Relaxed surfaces of Ta4SiAs3 (Pmm2)

Miller indices refer to the conventional cell with roughly a = 3.4 Å, b = 3.4 Å, c = 11.6 Å. A slab's termination, or an adsorbate's site, needn't be the most stable one. Unless it was free, the lattice is the bulk crystal's, which may come from another functional.

A (001) slab (3 As, 1 Si and 4 Ta atoms), relaxed in r2SCAN+rVV10 with the first 4 atoms held:
8
Lattice="3.4083 0 0 0 3.4574 0 0 0 24.5466" pbc="T T F"
As 1.704 1.729 10.396
Ta 0 0 11.361
As 1.704 0 13.328
Ta 0 1.729 14.275
As 0 1.729 7.397
Ta 1.704 0 8.44
Si 0 0 16.244
Ta 1.704 1.729 16.915

A (103) slab (12 As, 4 Si and 16 Ta atoms), relaxed in r2SCAN+rVV10 with the first 16 atoms held:
32
Lattice="3.4574 0 0 0 15.4644 0 0 0 23.8506" pbc="T T F"
Ta 0 3.155 10.007
Ta 1.729 10.898 10.016
As 1.729 1.27 10.617
Ta 0 6.458 10.646
Ta 1.729 14.141 10.603
As 0 9.06 10.668
As 1.729 4.607 11.287
Si 0 12.332 11.281
Ta 0 0.901 12.564
Ta 1.729 8.644 12.573
Ta 0 4.204 13.203
As 0 6.807 13.225
Ta 1.729 11.887 13.16
As 1.729 14.481 13.174
As 1.729 2.353 13.844
Si 0 10.079 13.838
As 1.729 3.406 7.754
As 0 11.182 7.796
Ta 0 5.275 8.12
Ta 1.729 13.059 8.099
Ta 1.729 0.981 8.198
Ta 0 8.77 8.237
As 1.729 7.031 8.498
Si 0 14.752 8.591
Ta 1.729 6.266 15.129
Ta 0 14.087 15.138
Ta 0 1.797 15.621
Ta 1.729 9.572 15.62
As 1.729 12.167 15.802
As 0 4.38 15.901
Si 0 7.858 16.209
As 1.729 0.117 16.532

A (112) slab (15 As, 5 Si and 20 Ta atoms), relaxed in r2SCAN+rVV10 with the first 8 atoms held:
40
Lattice="4.8549 0 0 -0.0693 12.5762 0 0 0 24.2519" pbc="T T F"
Si 2.531 1.652 11.942
As 1.3 4.762 11.928
As 2.497 7.948 11.946
As 1.266 11.121 11.958
Ta 0.104 2.49 12.293
Ta 3.728 5.694 12.318
Ta 0.069 8.838 12.318
Ta 3.693 11.995 12.324
Si 2.849 3.912 7.235
As 0.986 0.55 7.304
As 1.18 6.667 7.318
As 2.595 9.822 7.336
Ta 3.339 1.502 8.001
Ta 0.418 4.221 7.958
Ta 3.629 7.532 7.964
Ta 0.119 10.775 7.988
As 3.777 5.619 9.701
As 0.054 8.865 9.709
As 3.638 12.083 9.716
Si 4.829 2.525 9.806
Ta 1.279 0.347 10.048
Ta 2.425 3.421 10.001
Ta 1.315 6.593 10.009
Ta 2.481 9.774 10.037
Si 0.361 0.674 13.997
As 3.7 3.852 14.065
As 0.122 7.024 14.101
As 3.688 10.149 14.122
Ta 1.274 4.775 14.718
Ta 2.559 7.867 14.669
Ta 1.269 10.96 14.693
Ta 2.768 1.507 14.761
Ta 0.138 0.586 16.418
Ta 3.958 3.756 16.509
Ta 0.139 6.789 16.536
Ta 3.86 10.007 16.574
Si 2.544 12.215 16.637
As 1.488 2.871 16.735
As 2.594 6.006 16.785
As 1.403 9.119 16.754

A (012) slab (12 As, 4 Si and 16 Ta atoms), relaxed in r2SCAN+rVV10 with the first 12 atoms held:
32
Lattice="3.4083 0 0 0 13.5059 0 0 0 26.7606" pbc="T T F"
As 1.704 1.842 11.926
As 1.704 5.245 11.909
Ta 1.704 7.793 12.403
Ta 1.704 11.225 12.37
As 0 9.546 13.371
Si 0 12.891 13.39
Ta 0 1.913 13.895
Ta 0 5.302 13.888
As 1.704 3.612 14.896
As 1.704 7.015 14.879
Ta 1.704 12.996 15.34
Ta 1.704 9.563 15.373
Si 0 7.735 8.082
Ta 0 11.399 8.081
Ta 0 1.754 8.603
As 1.704 3.741 8.64
As 1.704 13.305 8.629
Ta 1.704 9.479 9.302
Ta 1.704 6.18 9.47
As 0 7.858 10.536
Si 0 11.064 10.467
Ta 0 3.553 10.783
Ta 0 0.135 10.859
As 0 11.289 16.227
Si 0 1.182 16.312
Ta 0 3.706 16.85
Ta 0 7.111 16.876
As 1.704 5.344 17.883
As 1.704 8.843 17.926
Ta 1.704 0.853 18.113
Ta 1.704 11.459 18.152
As 0 12.91 19.457

A (013) slab (36 As, 12 Si and 48 Ta atoms), relaxed in r2SCAN+rVV10 with the first 48 atoms held:
96
Lattice="10.225 0 0 3.4083 15.562 0 0 0 23.9871" pbc="T T F"
Ta 1.704 0.827 10.027
Ta 5.113 0.827 10.027
Ta 8.521 0.827 10.027
Ta 3.408 8.657 10.071
Ta 6.817 8.657 10.071
Ta 10.225 8.657 10.071
Ta 1.704 4.19 10.715
Ta 5.113 4.19 10.715
Ta 8.521 4.19 10.715
As 1.704 6.785 10.717
As 5.113 6.785 10.717
As 8.521 6.785 10.717
Ta 3.408 11.981 10.725
Ta 6.817 11.981 10.725
Ta 10.225 11.981 10.725
Si 3.408 14.559 10.711
Si 6.817 14.559 10.711
Si 10.225 14.559 10.711
As 3.408 2.284 11.33
As 6.817 2.284 11.33
As 10.225 2.284 11.33
As 5.113 10.123 11.382
As 8.521 10.123 11.382
As 11.929 10.123 11.382
Ta 3.408 6.352 12.648
Ta 6.817 6.352 12.648
Ta 10.225 6.352 12.648
Ta 5.113 14.085 12.605
Ta 8.521 14.085 12.605
Ta 11.929 14.085 12.605
Ta 1.704 1.886 13.293
Ta 5.113 1.886 13.293
Ta 8.521 1.886 13.293
As 1.704 4.481 13.294
As 5.113 4.481 13.294
As 8.521 4.481 13.294
Ta 3.408 9.677 13.302
Ta 6.817 9.677 13.302
Ta 10.225 9.677 13.302
Si 3.408 12.255 13.288
Si 6.817 12.255 13.288
Si 10.225 12.255 13.288
As 3.408 15.542 13.908
As 6.817 15.542 13.908
As 10.225 15.542 13.908
As 5.113 7.819 13.96
As 8.521 7.819 13.96
As 11.929 7.819 13.96
As 6.942 4.779 6.619
Si 5.475 0.87 7.325
Si 8.393 0.794 7.354
Ta 4.926 3.359 7.453
Si 3.158 1.52 7.882
Ta 0.533 1.726 7.865
As 5.125 8.723 7.9
As 8.488 8.78 7.895
As 11.966 8.785 7.853
Ta 3.474 10.729 8.196
Ta 10.226 10.73 8.171
Ta 6.746 10.784 8.193
Ta 10.266 14.472 8.238
Ta 3.239 14.587 8.237
Ta 8.362 6.213 8.279
As 5.095 12.738 8.294
Ta 6.97 14.552 8.25
Ta 5.598 6.187 8.358
Ta 11.351 6.36 8.391
As 10.065 4.131 8.515
Ta 7.259 2.897 8.574
As 3.316 4.825 8.644
As 8.529 12.567 8.624
As 11.941 12.551 8.688
Ta 6.825 4.049 15.24
Ta 3.395 4.072 15.236
Ta 10.227 4.063 15.245
Ta 5.102 12.041 15.157
Ta 8.615 12.015 15.196
Ta 11.871 12.065 15.186
Ta 5.116 15.108 15.741
Ta 8.516 15.134 15.737
Ta 11.932 15.115 15.738
Ta 3.446 7.288 15.777
Ta 6.807 7.382 15.78
Ta 10.159 7.381 15.801
Si 4.79 9.577 15.757
Si 8.181 9.593 15.849
As 1.709 2.161 15.947
As 5.096 2.172 15.944
As 8.521 2.158 15.94
Si 10.653 9.916 15.946
As 1.649 5.615 16.646
As 5.103 5.577 16.635
As 8.478 5.601 16.628
As 3.408 13.379 16.636
As 6.831 13.374 16.602
As 10.22 13.461 16.703
